Relaxed point defects in HgZn2S2Se (Cmc21)

Each is one defect in a periodic cell, named by the atoms that it adds and removes. Nearby atoms may have rearranged, and its site needn't be the most stable one. Unless it was free, the lattice is the bulk crystal's, which may come from another functional.

One S vacancy (Hg8S15Se8Zn16, charge +2), loosely relaxed in r2SCAN+rVV10:
47
Lattice="5.9887 -3.4285 6.4746 5.9887 -3.4285 -6.4746 5.9887 10.2856 0" pbc="T T T"
S 8.148 1.098 -4.092
S 9.776 4.473 -4.038
Se 5.948 -2.155 -3.786
Zn 8.044 -1.112 -3.751
Se 11.987 1.36 -3.849
Hg 6.008 2.239 -3.275
Hg 11.969 5.496 -3.327
Zn 9.876 2.342 -3.163
Zn 3.846 -1.084 -3.133
Zn 8.118 5.786 -3.108
S 9.786 -4.524 -0.815
S 3.75 -1.035 -0.82
S 9.834 2.336 -0.832
S 14.158 2.374 -0.827
S 8.185 5.79 -0.794
Se 12.02 5.455 -0.66
Se 11.96 -1.248 -0.6
Se 5.964 2.09 -0.624
Se 5.953 8.926 -0.587
Hg 11.996 -5.668 -0.031
Zn 14.083 -2.304 0.032
Hg 5.994 4.723 -0.021
Hg 5.53 -2.466 0.14
Zn 3.877 1.081 0.101
Zn 15.815 1.077 0.12
Hg 12.029 1.355 0.073
Zn 9.898 4.494 0.078
Zn 8.051 7.92 0.098
Zn 14.11 4.465 0.15
Zn 10.312 -2.663 0.303
Zn 8.059 1.594 0.31
S 3.869 1.033 2.431
S 9.81 4.491 2.405
S 14.14 4.486 2.449
S 8.182 7.908 2.42
S 9.825 -2.366 2.479
S 8.153 1.088 2.493
Se 6.011 -2.105 2.663
Se 11.983 1.37 2.68
Hg 5.966 2.256 3.233
Zn 3.875 -1.102 3.334
Zn 8.099 -1.067 3.331
Hg 11.963 5.555 3.252
Zn 8.116 5.774 3.325
Zn 9.877 2.389 3.361
S 8.15 -1.049 5.671
S 9.821 2.387 5.668

One S vacancy (Hg8S15Se8Zn16, charge -2), loosely relaxed in r2SCAN+rVV10:
47
Lattice="5.9887 -3.4285 6.4746 5.9887 -3.4285 -6.4746 5.9887 10.2856 0" pbc="T T T"
S 9.831 4.467 -4.013
S 8.176 0.961 -3.939
Se 6.139 -1.977 -3.633
Hg 5.854 2.037 -3.325
Zn 3.863 -1.043 -3.204
Zn 9.865 2.32 -3.123
Hg 11.957 5.699 -3.099
Zn 8.109 5.763 -3.128
Zn 8.529 -1.027 -2.569
S 3.661 -1.049 -0.891
S 9.755 -4.373 -0.789
S 9.719 2.257 -0.789
S 14.127 2.4 -0.81
S 8.15 5.793 -0.793
Se 12.055 -1.352 -0.594
Se 6.006 2.022 -0.647
Se 11.897 5.693 -0.483
Se 5.921 9.049 -0.515
Zn 9.605 -1.96 -0.432
Hg 6.385 -1.411 -0.14
Zn 8.071 0.592 -0.09
Hg 11.96 1.242 -0.051
Hg 5.999 4.584 -0.069
Zn 13.988 4.59 0.037
Zn 3.854 1.024 0.073
Zn 15.837 1.09 0.113
Zn 9.88 4.453 0.089
Zn 8.04 7.958 0.108
Hg 11.915 -5.45 0.195
Zn 14.144 -2.405 0.184
S 9.712 -2.37 2.186
S 8.2 0.928 2.329
S 3.856 1.004 2.408
S 9.791 4.419 2.448
S 14.15 4.451 2.392
S 8.109 7.919 2.45
Se 5.948 -2.192 2.631
Se 11.999 1.266 2.638
Se 5.99 4.697 2.628
Hg 6.067 2.061 3.196
Zn 8.047 -1.192 3.337
Zn 9.847 2.26 3.312
Hg 11.985 5.583 3.286
Zn 8.087 5.76 3.318
Zn 3.903 -1.136 3.36
S 8.149 -1.069 5.671
S 9.804 2.359 5.675

One Se vacancy (Hg8S16Se7Zn16, charge +2), relaxed in r2SCAN+rVV10:
47
Lattice="5.9887 -3.4285 6.4746 5.9887 -3.4285 -6.4746 5.9887 10.2856 0" pbc="T T T"
S 8.095 1.06 -4.066
S 9.726 4.486 -4.071
Se 11.965 1.346 -3.814
Zn 9.814 2.338 -3.157
Hg 11.959 5.024 -3.177
Hg 5.984 2.245 -3.147
Zn 8.063 5.779 -3.079
Zn 3.395 -0.852 -3.013
Zn 8.577 -0.86 -3.017
S 9.804 -4.49 -0.773
S 3.811 -1.05 -0.806
S 8.176 -1.042 -0.805
S 9.803 2.38 -0.83
S 14.135 2.386 -0.827
S 8.157 5.806 -0.782
Se 11.973 -1.318 -0.591
Se 11.973 5.549 -0.634
Hg 12.006 -5.639 -0.463
Se 5.986 2.11 -0.542
Se 5.975 8.932 -0.545
Hg 6.005 -2.167 -0.088
Hg 11.968 1.273 -0.032
Hg 5.99 4.704 0.018
Zn 9.889 -2.341 0.095
Zn 14.086 -2.319 0.078
Zn 3.882 1.094 0.095
Zn 8.113 1.111 0.103
Zn 15.794 1.069 0.069
Zn 9.858 4.505 0.092
Zn 14.075 4.497 0.089
Zn 8.113 7.925 0.104
S 9.852 -2.352 2.421
S 3.828 1.022 2.418
S 8.163 1.07 2.42
S 9.811 4.44 2.416
S 14.133 4.46 2.419
S 8.219 7.899 2.429
Se 6.011 -2.11 2.599
Se 11.982 1.336 2.619
Hg 6.036 2.188 3.238
Hg 11.913 5.575 3.217
Zn 8.123 -1.05 3.3
Zn 8.136 5.732 3.325
Zn 3.903 -1.083 3.369
Zn 9.877 2.315 3.354
S 8.177 -1.037 5.661
S 9.818 2.363 5.67

One Se vacancy (Hg8S16Se7Zn16, charge -2), relaxed in r2SCAN+rVV10:
47
Lattice="5.9887 -3.4285 6.4746 5.9887 -3.4285 -6.4746 5.9887 10.2856 0" pbc="T T T"
Hg 6.696 -2.273 -5.222
S 8.192 1.037 -4.096
S 9.764 4.467 -4.061
Zn 8.169 -1.169 -3.358
Hg 5.957 2.072 -3.306
Zn 9.878 2.368 -3.173
Zn 8.049 5.738 -3.207
Zn 3.644 -1.244 -3.125
Hg 11.047 6.894 -3.132
S 8.106 -1.167 -0.981
S 3.805 -1.049 -0.792
S 9.819 2.352 -0.833
S 14.169 2.358 -0.846
Se 11.993 5.441 -0.819
S 8.166 5.836 -0.841
S 9.976 -4.648 -0.746
Se 11.978 -1.362 -0.603
Se 6.047 2.083 -0.64
Se 6.002 9.138 -0.456
Zn 9.829 -2.493 -0.052
Hg 12.031 1.247 -0.081
Hg 5.943 -2.363 0.028
Zn 14.143 -2.38 0.025
Zn 8.136 0.968 -0.023
Zn 14.101 4.547 0.03
Hg 6.022 4.7 -0.048
Zn 3.914 1.095 0.068
Zn 15.915 1.121 0.121
Zn 9.917 4.547 0.055
Zn 8.069 7.968 0.182
S 9.84 -2.564 2.345
S 8.249 0.969 2.329
S 3.983 0.991 2.418
S 9.756 4.486 2.393
S 13.842 4.473 2.374
S 8.051 8.004 2.478
Se 6.021 -2.058 2.628
Se 11.938 1.244 2.599
Se 5.996 4.718 2.615
Hg 6.121 2.118 3.212
Zn 8.215 -1.165 3.302
Zn 9.874 2.347 3.282
Zn 8.073 5.874 3.279
Zn 3.823 -1.163 3.42
Hg 11.812 5.706 3.418
S 8.252 -1.047 5.58
S 9.835 2.409 5.621

One Se vacancy (Hg8S16Se7Zn16, charge +1, atomic moments summing to 0.7 μB), relaxed in r2SCAN+rVV10:
47
Lattice="5.9887 -3.4285 6.4746 5.9887 -3.4285 -6.4746 5.9887 10.2856 0" pbc="T T T"
S 8.091 1.052 -4.071
S 9.673 4.466 -4.09
Se 11.958 1.367 -3.807
Zn 9.786 2.347 -3.154
Hg 11.968 4.907 -3.168
Hg 5.985 2.242 -3.134
Zn 8.05 5.772 -3.086
Zn 8.627 -0.851 -3.022
Zn 3.335 -0.836 -3.048
S 3.764 -1.014 -0.861
S 8.223 -1.011 -0.833
S 9.802 2.385 -0.832
S 14.138 2.38 -0.842
S 8.164 5.795 -0.789
S 9.777 -4.475 -0.744
Se 11.962 5.572 -0.66
Se 11.99 -1.316 -0.586
Hg 12.008 -5.657 -0.535
Se 5.999 2.113 -0.532
Se 5.966 8.894 -0.494
Hg 5.996 -2.118 0.004
Hg 11.969 1.276 -0.04
Hg 5.996 4.709 0.026
Zn 9.887 -2.32 0.093
Zn 14.1 -2.308 0.08
Zn 3.89 1.087 0.087
Zn 8.127 1.103 0.097
Zn 15.776 1.058 0.071
Zn 9.89 4.512 0.083
Zn 14.029 4.503 0.065
Zn 8.14 7.927 0.086
S 9.848 -2.336 2.414
S 3.83 1.003 2.406
S 8.159 1.068 2.414
S 9.816 4.438 2.409
S 14.116 4.44 2.392
S 8.282 7.882 2.397
Se 11.966 1.335 2.615
Se 6.027 -2.118 2.726
Hg 6.022 2.195 3.237
Zn 8.139 -1.036 3.332
Zn 9.866 2.317 3.336
Hg 11.918 5.555 3.273
Zn 8.149 5.739 3.311
Zn 3.901 -1.083 3.404
S 8.206 -1.014 5.683
S 9.823 2.361 5.651

One Se vacancy (Hg8S16Se7Zn16, charge -1, atomic moments summing to 0.7 μB), loosely relaxed in r2SCAN+rVV10:
47
Lattice="5.9887 -3.4285 6.4746 5.9887 -3.4285 -6.4746 5.9887 10.2856 0" pbc="T T T"
Hg 6.481 -2.112 -5.411
S 8.167 1.065 -4.094
S 9.814 4.512 -4.05
Zn 8.228 -1.083 -3.287
Hg 5.937 2.112 -3.274
Zn 9.887 2.391 -3.163
Zn 8.049 5.715 -3.195
Hg 11.333 6.804 -3.244
Zn 3.655 -1.216 -3.117
S 8.119 -1.145 -0.944
S 14.177 2.356 -0.856
S 3.845 -1.112 -0.822
S 9.821 2.352 -0.828
Se 11.992 5.471 -0.842
S 8.159 5.816 -0.843
S 9.991 -4.634 -0.741
Se 11.967 -1.362 -0.61
Se 6.039 2.086 -0.619
Se 6.024 9.114 -0.476
Hg 12.034 1.249 -0.085
Zn 9.834 -2.48 -0.016
Zn 14.131 -2.356 0.032
Zn 8.139 0.994 0.02
Zn 3.932 1.05 0.04
Zn 9.909 4.542 0.036
Zn 14.122 4.535 -0.005
Hg 6.002 4.705 -0.034
Hg 5.998 -2.362 0.067
Zn 15.919 1.123 0.114
Zn 8.077 7.931 0.179
S 9.825 -2.534 2.375
S 3.876 0.962 2.394
S 8.197 0.958 2.374
S 13.957 4.443 2.358
S 9.782 4.489 2.38
S 8.023 8.002 2.477
Se 11.927 1.263 2.597
Se 5.99 4.714 2.623
Se 5.991 -2.099 2.65
Hg 6.04 2.114 3.203
Zn 8.144 -1.186 3.336
Zn 9.842 2.346 3.282
Zn 8.086 5.863 3.27
Zn 3.803 -1.186 3.422
Hg 11.861 5.632 3.407
S 9.827 2.405 5.623
S 8.204 -1.081 5.658

One Hg vacancy (Hg7S16Se8Zn16, charge -2), relaxed in r2SCAN+rVV10:
47
Lattice="5.9887 -3.4285 6.4746 5.9887 -3.4285 -6.4746 5.9887 10.2856 0" pbc="T T T"
Se 5.978 -2.026 -4.147
S 8.17 1.055 -4.054
S 9.829 4.485 -4.044
Se 11.986 1.31 -3.835
Hg 5.957 2.124 -3.279
Hg 11.99 5.828 -3.315
Zn 3.963 -1.133 -3.168
Zn 7.991 -1.136 -3.182
Zn 8.115 5.787 -3.168
Zn 9.863 2.353 -3.143
S 9.938 -4.569 -0.781
S 3.822 -1.101 -0.829
S 8.162 -1.09 -0.838
S 9.806 2.35 -0.796
S 14.172 2.375 -0.799
S 8.157 5.799 -0.815
Se 11.967 -1.35 -0.576
Se 5.971 2.064 -0.595
Se 11.988 5.498 -0.639
Se 5.998 9.185 -0.462
Hg 5.984 -2.204 0.024
Hg 12.025 1.235 -0.032
Hg 5.984 4.666 -0.04
Zn 9.84 -2.468 0.063
Zn 14.101 -2.454 0.06
Zn 8.092 1.036 0.088
Zn 3.785 1.066 0.062
Zn 15.971 1.109 0.069
Zn 9.88 4.516 0.095
Zn 14.168 4.568 0.072
Zn 8.007 7.965 0.078
S 9.768 -2.379 2.422
S 3.792 1.031 2.421
S 8.154 1.047 2.429
S 9.838 4.501 2.434
S 14.126 4.504 2.428
S 8.145 7.915 2.432
Se 5.989 -2.094 2.643
Se 11.976 1.318 2.645
Hg 5.938 2.123 3.239
Zn 9.851 2.356 3.328
Zn 8.11 5.788 3.337
Zn 3.855 -1.096 3.417
Zn 8.097 -1.088 3.438
Hg 12.011 5.624 3.447
S 8.054 -1.135 5.709
S 9.796 2.372 5.668

One Hg vacancy (Hg7S16Se8Zn16, charge -1, atomic moments summing to 0.7 μB), relaxed in r2SCAN+rVV10:
47
Lattice="5.9887 -3.4285 6.4746 5.9887 -3.4285 -6.4746 5.9887 10.2856 0" pbc="T T T"
Se 5.987 -2.063 -4.206
S 8.162 1.035 -4.051
S 9.821 4.483 -4.027
Se 11.98 1.31 -3.83
Hg 5.963 2.132 -3.277
Hg 11.988 5.817 -3.28
Zn 3.969 -1.157 -3.207
Zn 7.996 -1.167 -3.199
Zn 8.105 5.783 -3.153
Zn 9.852 2.339 -3.136
S 3.849 -1.081 -0.863
S 8.162 -1.098 -0.854
S 9.936 -4.572 -0.784
S 9.798 2.362 -0.793
S 14.144 2.387 -0.8
S 8.14 5.822 -0.802
Se 11.971 -1.349 -0.582
Se 5.982 2.062 -0.602
Se 11.978 5.504 -0.626
Se 5.99 9.134 -0.464
Hg 5.993 -2.193 0.026
Hg 12.002 1.232 -0.021
Hg 5.982 4.65 -0.025
Zn 9.851 -2.458 0.057
Zn 14.103 -2.427 0.074
Zn 8.096 1.031 0.086
Zn 3.801 1.085 0.054
Zn 15.905 1.125 0.1
Zn 9.861 4.525 0.109
Zn 14.162 4.575 0.079
Zn 8.075 7.991 0.089
S 9.788 -2.394 2.41
S 3.809 1.023 2.41
S 8.154 1.034 2.425
S 9.841 4.498 2.448
S 14.107 4.501 2.435
S 8.146 7.918 2.432
Se 5.995 -2.084 2.639
Se 11.972 1.319 2.65
Hg 5.946 2.13 3.24
Zn 9.844 2.346 3.335
Zn 8.104 5.781 3.336
Zn 3.852 -1.093 3.417
Zn 8.125 -1.099 3.432
Hg 12.003 5.656 3.428
S 8.069 -1.115 5.704
S 9.807 2.389 5.677

One Zn vacancy (Hg8S16Se8Zn15, charge -2), loosely relaxed in r2SCAN+rVV10:
47
Lattice="5.9887 -3.4285 6.4746 5.9887 -3.4285 -6.4746 5.9887 10.2856 0" pbc="T T T"
S 8.205 0.958 -4.045
S 9.818 4.499 -4.04
Se 11.971 1.294 -3.805
Se 6.164 -1.956 -3.745
Hg 6.104 2.039 -3.305
Hg 11.926 5.808 -3.291
Zn 3.962 -1.152 -3.192
Zn 9.804 2.319 -3.186
Zn 8.077 5.77 -3.153
S 8.213 -1.023 -0.884
S 9.82 -4.474 -0.819
S 3.839 -1.102 -0.835
S 9.792 2.372 -0.816
S 14.144 2.372 -0.804
S 8.148 5.799 -0.806
Se 11.987 -1.362 -0.614
Se 5.99 2.07 -0.616
Se 11.971 5.55 -0.594
Se 5.996 8.999 -0.578
Hg 6.133 -2.077 -0.057
Hg 11.955 1.213 -0.032
Hg 5.985 4.631 0.016
Zn 9.804 -2.302 0.112
Zn 3.886 1.025 0.135
Zn 8.108 1.011 0.122
Zn 15.868 1.088 0.098
Zn 9.879 4.507 0.086
Zn 14.093 4.532 0.071
Zn 8.116 7.947 0.109
Hg 11.977 -5.523 0.155
Zn 14.115 -2.343 0.157
S 9.808 -2.388 2.45
S 3.68 1.059 2.41
S 9.801 4.488 2.431
S 14.144 4.484 2.416
S 8.118 7.921 2.442
S 8.12 1.069 2.461
Se 5.98 -2.096 2.636
Se 11.961 1.294 2.645
Hg 5.793 2.057 3.176
Hg 11.979 5.629 3.236
Zn 3.861 -1.027 3.291
Zn 9.845 2.338 3.328
Zn 8.074 5.783 3.327
Zn 8.105 -1.092 3.355
S 8.184 -1.06 5.668
S 9.823 2.378 5.66

One interstitial S atom (Hg8S17Se8Zn16, charge -2), loosely relaxed in r2SCAN+rVV10:
49
Lattice="5.9887 -3.4285 6.4746 5.9887 -3.4285 -6.4746 5.9887 10.2856 0" pbc="T T T"
S 7.665 -2.65 -5.037
S 8.229 0.964 -4.097
S 9.818 4.467 -4.072
Zn 8.241 -1.251 -3.274
Hg 6.019 1.975 -3.262
Hg 11.956 5.691 -3.274
Zn 9.894 2.315 -3.218
Zn 8.135 5.757 -3.105
Zn 3.541 -1.019 -3.016
Se 5.664 -2.026 -2.912
S 9.796 -4.487 -0.865
S 8.307 -1.023 -0.9
S 9.785 2.415 -0.898
S 14.138 2.314 -0.809
S 8.175 5.842 -0.776
S 3.513 -0.938 -0.719
Se 5.889 1.993 -0.63
Se 12.004 5.399 -0.567
Se 12.067 -1.222 -0.451
Hg 5.865 -2.131 -0.232
Zn 8.083 1.094 -0.063
Hg 6.08 4.533 -0.082
Zn 14.169 -2.357 0.042
Zn 9.926 -2.313 0.016
Hg 11.903 1.393 0.046
Hg 11.83 -5.313 0.147
Zn 15.856 1.031 0.068
Zn 3.546 1.168 0.149
Zn 9.875 4.519 0.096
Zn 14.099 4.452 0.083
Zn 7.916 8.003 0.181
S 8.313 1.152 2.241
S 9.806 -2.422 2.332
Se 6.062 -2.132 2.42
S 14.056 4.427 2.4
S 9.794 4.457 2.42
S 8.197 7.925 2.504
S 4.348 1.124 2.555
Se 6.045 4.783 2.593
Se 12.047 1.234 2.684
Zn 8.153 -0.979 3.06
Zn 4.026 -1.038 3.223
Hg 11.928 5.641 3.23
Zn 9.975 2.331 3.333
Zn 8.126 5.794 3.339
Hg 6.352 2.261 3.432
S 8.204 -0.835 5.305
S 9.898 2.344 5.651
Se 11.848 5.557 5.822

One interstitial S atom (Hg8S17Se8Zn16, charge -1, atomic moments summing to 0.7 μB), loosely relaxed in r2SCAN+rVV10:
49
Lattice="5.9887 -3.4285 6.4746 5.9887 -3.4285 -6.4746 5.9887 10.2856 0" pbc="T T T"
S 7.432 -2.594 -4.944
S 8.195 1.005 -4.103
S 9.797 4.456 -4.093
Zn 8.266 -1.154 -3.244
Hg 6.021 2.068 -3.23
Zn 9.873 2.314 -3.205
Zn 3.645 -0.999 -3.059
Hg 11.942 5.419 -3.148
Zn 8.139 5.766 -3.118
Se 5.706 -2.183 -2.917
S 9.725 -4.442 -0.917
S 8.266 -1.006 -0.883
S 9.809 2.408 -0.885
S 14.156 2.335 -0.823
S 8.176 5.834 -0.796
S 3.602 -0.933 -0.728
Se 5.913 2.007 -0.61
Se 12.056 -1.253 -0.528
Se 11.998 5.438 -0.491
Hg 5.92 -2.104 -0.145
Hg 6.057 4.561 -0.087
Hg 11.781 -5.293 -0.02
Zn 9.915 -2.289 0.003
Zn 14.159 -2.348 0.041
Zn 8.101 1.117 -0.03
Zn 15.893 1.059 0.043
Hg 11.939 1.351 0.014
Zn 14.106 4.45 0.095
Zn 9.857 4.51 0.096
Zn 7.957 7.983 0.126
Zn 3.585 1.163 0.228
S 9.854 -2.411 2.322
S 8.306 1.106 2.279
S 9.783 4.451 2.415
S 14.115 4.451 2.411
Se 6.06 -2.122 2.5
S 4.254 1.144 2.52
S 8.19 7.921 2.455
Se 6.032 4.801 2.588
Se 12.046 1.27 2.652
Zn 8.187 -1.026 3.123
Zn 3.978 -1.04 3.194
Hg 11.936 5.587 3.189
Hg 6.328 2.274 3.343
Zn 9.963 2.331 3.33
Zn 8.128 5.793 3.328
S 8.232 -0.892 5.387
S 9.886 2.358 5.646
Se 11.899 5.58 5.794

One interstitial Se atom (Hg8S16Se9Zn16, charge -2), loosely relaxed in r2SCAN+rVV10:
49
Lattice="5.9887 -3.4285 6.4746 5.9887 -3.4285 -6.4746 5.9887 10.2856 0" pbc="T T T"
Se 7.196 -3.033 -4.828
S 8.349 1.009 -4.145
S 9.867 4.508 -4.085
Zn 8.283 -1.18 -3.232
Hg 6.073 1.726 -3.213
Zn 9.962 2.371 -3.212
Zn 8.091 5.719 -3.181
Hg 11.929 5.836 -3.124
Zn 3.599 -1.021 -3.02
Se 5.925 -1.204 -2.54
S 9.703 -4.432 -0.968
S 8.673 -0.878 -0.914
S 9.829 2.486 -0.893
S 8.139 5.918 -0.852
S 14.046 2.296 -0.817
S 3.322 -0.971 -0.745
Se 5.998 2.07 -0.586
Se 11.958 5.645 -0.562
Se 12.16 -1.316 -0.535
Zn 14.01 4.472 -0.056
Hg 6.094 4.626 -0.101
Zn 14.244 -2.395 0.021
Hg 5.963 -1.764 -0.045
Zn 8.178 1.114 0.027
Zn 9.842 4.612 -0.006
Hg 11.57 -5.501 0.093
Zn 10.025 -2.341 0.069
Zn 15.78 1.044 0.062
Zn 3.78 1.106 0.071
Hg 11.84 1.271 0.066
Zn 7.741 8.067 0.258
S 9.755 -2.385 2.344
S 8.273 1.116 2.347
S 9.83 4.379 2.319
S 14.21 4.403 2.283
S 4.157 1.049 2.41
Se 6.107 -2.124 2.499
S 8.245 7.731 2.491
Se 6.061 4.747 2.582
Se 12.048 1.115 2.674
Hg 12.012 5.492 3.033
Zn 3.953 -1.152 3.137
Zn 8.178 -0.984 3.26
Hg 6.17 2.215 3.322
Zn 10.026 2.293 3.3
Zn 8.185 5.642 3.346
S 8.148 -1.01 5.536
S 9.902 2.349 5.616
Se 11.734 5.484 5.608

One interstitial Se atom (Hg8S16Se9Zn16, charge -1, atomic moments summing to 0.7 μB), loosely relaxed in r2SCAN+rVV10:
49
Lattice="5.9887 -3.4285 6.4746 5.9887 -3.4285 -6.4746 5.9887 10.2856 0" pbc="T T T"
Se 7.057 -2.948 -4.69
S 8.281 1.037 -4.128
S 9.819 4.471 -4.117
Hg 6.046 1.895 -3.227
Zn 9.934 2.351 -3.206
Hg 11.94 5.51 -3.195
Zn 8.114 5.76 -3.19
Zn 8.346 -1.045 -3.101
Zn 3.568 -0.958 -3.019
Se 5.885 -1.387 -2.696
S 9.708 -4.415 -0.967
S 9.842 2.442 -0.89
S 8.17 5.835 -0.864
S 8.5 -0.937 -0.782
S 14.114 2.32 -0.836
S 3.427 -0.933 -0.709
Se 5.977 2.03 -0.595
Se 11.991 5.572 -0.608
Se 12.11 -1.285 -0.546
Hg 11.659 -5.513 -0.087
Hg 5.964 -1.932 -0.115
Hg 6.074 4.599 -0.088
Zn 14.191 -2.367 0.021
Zn 15.84 1.047 0.026
Hg 11.914 1.307 0.042
Zn 14.066 4.477 -0.014
Zn 9.886 4.561 0.016
Zn 10.018 -2.339 0.086
Zn 8.174 1.146 0.057
Zn 3.74 1.161 0.13
Zn 7.888 7.926 0.172
S 9.849 4.391 2.337
S 14.191 4.446 2.319
S 9.776 -2.348 2.374
S 8.261 1.133 2.368
S 8.267 7.749 2.446
Se 6.069 -2.093 2.484
S 4.096 1.122 2.452
Se 6.051 4.766 2.583
Se 12.056 1.18 2.661
Zn 3.935 -1.092 3.145
Hg 11.988 5.565 3.058
Zn 8.143 -0.983 3.24
Hg 6.171 2.229 3.307
Zn 10.014 2.302 3.311
Zn 8.188 5.654 3.326
S 8.116 -0.999 5.536
S 9.898 2.337 5.625
Se 11.854 5.47 5.663

One interstitial Hg atom (Hg9S16Se8Zn16, charge +2), loosely relaxed in r2SCAN+rVV10:
49
Lattice="5.9887 -3.4285 6.4746 5.9887 -3.4285 -6.4746 5.9887 10.2856 0" pbc="T T T"
S 9.77 4.59 -4.088
Se 11.951 1.705 -3.958
Se 5.865 -2.155 -3.882
S 8.118 1.064 -3.948
Hg 5.872 2.208 -3.25
Zn 3.8 -1.15 -3.165
Hg 11.97 5.574 -3.241
Zn 8.111 5.873 -3.17
Zn 7.857 -1.114 -3.108
Zn 9.744 2.533 -3.125
S 3.787 -1.091 -0.856
S 9.798 -4.483 -0.832
S 8.096 -1.059 -0.82
S 9.726 2.402 -0.827
S 14.151 2.4 -0.834
S 8.172 5.864 -0.849
Se 5.894 2.136 -0.572
Se 11.938 5.518 -0.613
Se 11.901 -1.226 -0.355
Hg 6.017 4.784 -0.248
Hg 11.957 -5.624 -0.035
Hg 5.932 -2.205 -0.042
Zn 3.763 1.022 -0.028
Zn 8.001 1.095 -0.012
Hg 11.945 1.53 -0.029
Zn 9.747 -2.391 0.077
Zn 15.834 1.095 0.08
Zn 9.818 4.542 0.078
Zn 14.066 4.545 0.061
Zn 8.056 7.981 0.087
Zn 14.111 -2.355 0.237
S 8.416 0.925 2.307
S 3.539 0.969 2.331
S 9.817 -2.456 2.401
S 9.788 4.477 2.397
S 14.05 4.533 2.372
S 8.153 7.935 2.408
Hg 4.865 2.932 2.49
Se 5.985 -2.052 2.601
Se 12.044 1.334 2.617
Hg 11.923 5.651 3.211
Zn 8.139 -1.218 3.312
Zn 9.995 2.388 3.321
Zn 8.209 5.818 3.349
Zn 3.888 -1.128 3.357
Hg 6.879 1.605 3.958
S 8.103 -1.008 5.643
S 9.741 2.378 5.65
Se 11.939 5.529 5.849

One interstitial Hg atom (Hg9S16Se8Zn16, charge +1, atomic moments summing to 0.7 μB), loosely relaxed in r2SCAN+rVV10:
49
Lattice="5.9887 -3.4285 6.4746 5.9887 -3.4285 -6.4746 5.9887 10.2856 0" pbc="T T T"
S 9.764 4.606 -4.084
Se 11.934 1.767 -4.023
Se 5.845 -2.139 -3.866
S 8.155 1.061 -3.934
Hg 5.884 2.223 -3.313
Hg 11.982 5.577 -3.27
Zn 3.775 -1.159 -3.152
Zn 8.13 5.903 -3.157
Zn 7.865 -1.102 -3.106
Zn 9.769 2.529 -3.124
S 9.801 -4.459 -0.843
S 3.785 -1.117 -0.848
S 8.12 -1.07 -0.823
S 9.754 2.404 -0.826
S 14.129 2.4 -0.83
S 8.18 5.859 -0.837
Se 5.925 2.094 -0.594
Se 11.94 5.529 -0.625
Hg 6.01 4.735 -0.267
Se 11.943 -1.244 -0.201
Zn 3.763 1.021 -0.068
Hg 11.954 -5.597 -0.021
Hg 5.958 -2.194 -0.031
Zn 8.052 1.078 0.032
Hg 11.944 1.437 -0.007
Zn 14.069 4.552 0.041
Zn 9.788 -2.368 0.109
Zn 15.821 1.104 0.08
Zn 9.832 4.535 0.087
Zn 8.054 7.965 0.12
Zn 14.129 -2.347 0.234
S 3.396 0.941 2.239
S 8.549 0.879 2.285
S 9.786 -2.476 2.439
S 9.775 4.495 2.407
S 14.026 4.553 2.362
S 8.168 7.931 2.432
Hg 4.932 2.876 2.454
Se 5.969 -2.027 2.612
Se 12.066 1.381 2.658
Hg 11.901 5.677 3.222
Zn 8.132 -1.178 3.306
Zn 3.875 -1.047 3.327
Zn 9.969 2.394 3.324
Zn 8.144 5.798 3.347
Hg 6.712 1.505 3.892
S 8.1 -0.995 5.634
S 9.744 2.39 5.648
Se 11.942 5.54 5.863

One interstitial Zn atom (Hg8S16Se8Zn17, charge +2), loosely relaxed in r2SCAN+rVV10:
49
Lattice="5.9887 -3.4285 6.4746 5.9887 -3.4285 -6.4746 5.9887 10.2856 0" pbc="T T T"
S 8.146 1.065 -4.071
S 9.776 4.505 -4.091
Se 5.987 -1.959 -3.933
Se 11.946 1.294 -3.75
Hg 11.978 5.33 -3.21
Zn 3.788 -1.104 -3.115
Zn 8.166 -1.1 -3.127
Zn 9.863 2.417 -3.119
Zn 8.108 5.817 -3.147
Hg 5.933 2.636 -2.892
S 9.787 -4.552 -0.829
S 3.798 -1.092 -0.82
S 8.123 -1.036 -0.83
S 14.121 2.338 -0.835
S 9.84 2.354 -0.814
S 8.167 5.753 -0.838
Se 11.981 5.563 -0.629
Se 5.996 8.888 -0.639
Se 11.982 -1.523 -0.548
Se 5.997 2.053 -0.439
Hg 11.985 -5.717 -0.169
Hg 11.997 1.095 -0.165
Zn 9.704 -2.413 0.017
Zn 14.28 -2.377 0.026
Hg 5.961 -2.147 -0.023
Zn 3.842 1.016 0.097
Zn 8.178 1.069 0.116
Zn 15.843 1.091 0.052
Zn 9.893 4.501 0.078
Zn 14.061 4.464 0.072
Hg 6.052 4.715 0.1
Zn 8.102 7.882 0.066
Zn 11.983 -3.023 1.696
S 9.822 -2.372 2.403
S 3.814 1.013 2.426
S 8.186 1.076 2.441
S 9.789 4.503 2.397
S 14.124 4.496 2.392
S 8.177 7.907 2.39
Se 11.988 1.463 2.491
Se 6.023 -2.102 2.617
Hg 5.973 2.109 3.136
Hg 11.952 5.594 3.177
Zn 3.892 -1.118 3.327
Zn 8.076 -1.029 3.341
Zn 9.875 2.394 3.316
Zn 8.104 5.775 3.321
S 8.186 -1.088 5.65
S 9.904 2.376 5.633
